Relaxed surfaces of Te3Bi4Pd (R3m)

Miller indices refer to the conventional cell with roughly a = 4.5 Å, c = 42.5 Å. A slab's termination, or an adsorbate's site, needn't be the most stable one. Unless it was free, the lattice is the bulk crystal's, which may come from another functional.

A (0001) slab (4 Bi, 1 Pd and 3 Te atoms), relaxed in r2SCAN+rVV10 with the first 3 atoms held:
8
Lattice="4.5192 0 0 -2.2596 3.9138 0 0 0 26.1156" pbc="T T F"
Te 2.26 1.305 10.865
Bi 0 0 12.83
Te 0 2.609 14.605
Te 0 0 7.239
Bi 0 2.609 8.874
Pd 0 0 15.817
Bi 2.26 1.305 17.19
Bi 0 0 18.844

A (10-17) slab (16 Bi, 4 Pd and 12 Te atoms), relaxed in r2SCAN+rVV10 with the first 9 atoms held:
32
Lattice="4.5192 0 0 -2.2596 16.7757 0 0 0 27.9123" pbc="T T F"
Pd 0 6.939 12.369
Bi 0 9.533 13.796
Te 0 14.392 13.753
Bi 2.26 16.518 13.929
Te 2.26 2.086 13.963
Bi 0 4.444 13.988
Bi 2.26 11.654 13.975
Te 2.26 6.643 14.116
Pd 2.26 9.069 15.652
Bi 0.003 4.415 7.415
Bi 2.263 6.559 7.402
Pd 2.262 4.457 9.244
Bi 2.261 7.225 10.506
Bi 2.262 2.057 10.732
Bi 0.001 9.358 10.66
Te 2.262 16.623 10.717
Bi 0.001 14.232 10.806
Te 0.004 4.323 10.89
Te 2.262 12.177 10.911
Te 2.259 16.415 17.078
Bi 2.259 1.715 17.201
Bi 2.259 11.611 17.154
Te 0 4.137 17.304
Bi 0 13.66 17.303
Bi 2.259 6.473 17.419
Te -0.001 8.662 17.366
Pd -0.001 11.189 18.896
Te 2.258 1.833 20.239
Bi 0 3.903 20.322
Bi -0.001 8.806 20.439
Te 2.258 6.344 20.458
Te 2.257 10.962 20.577

A (1 0 -1 10) slab (16 Bi, 4 Pd and 12 Te atoms), relaxed in r2SCAN+rVV10 with the first 14 atoms held:
32
Lattice="4.5192 0 0 0 19.1891 0 0 0 28.1244" pbc="T T F"
Te 2.26 0.525 11.726
Bi 0 17.399 12.093
Pd 2.26 7.694 12.195
Te 2.26 15.274 12.284
Bi 0 12.615 12.97
Bi 2.26 10.494 13.157
Te 0 7.702 13.967
Bi 2.26 5.513 14.217
Te 0 3.185 14.596
Bi 2.26 0.87 14.963
Pd 0 10.355 15.065
Te 0 17.935 15.154
Bi 2.26 15.275 15.84
Bi 0 13.155 16.027
Bi 0 6.5 7.358
Bi 2.26 4.384 7.764
Pd 0 4.758 9.55
Bi 2.26 9.838 10.115
Bi 0 7.723 10.287
Te 2.26 4.95 11.178
Bi 0 2.66 11.435
Te 2.26 10.323 16.821
Bi 0 8.172 17.247
Te 2.26 5.82 17.53
Pd 2.26 13.011 17.833
Bi 0 3.393 17.866
Te 2.26 1.332 18.017
Te 0 13.186 19.609
Bi 2.26 11.092 19.839
Te 0 8.54 20.258
Bi 2.26 6.162 20.516
Te 0 4.072 20.81
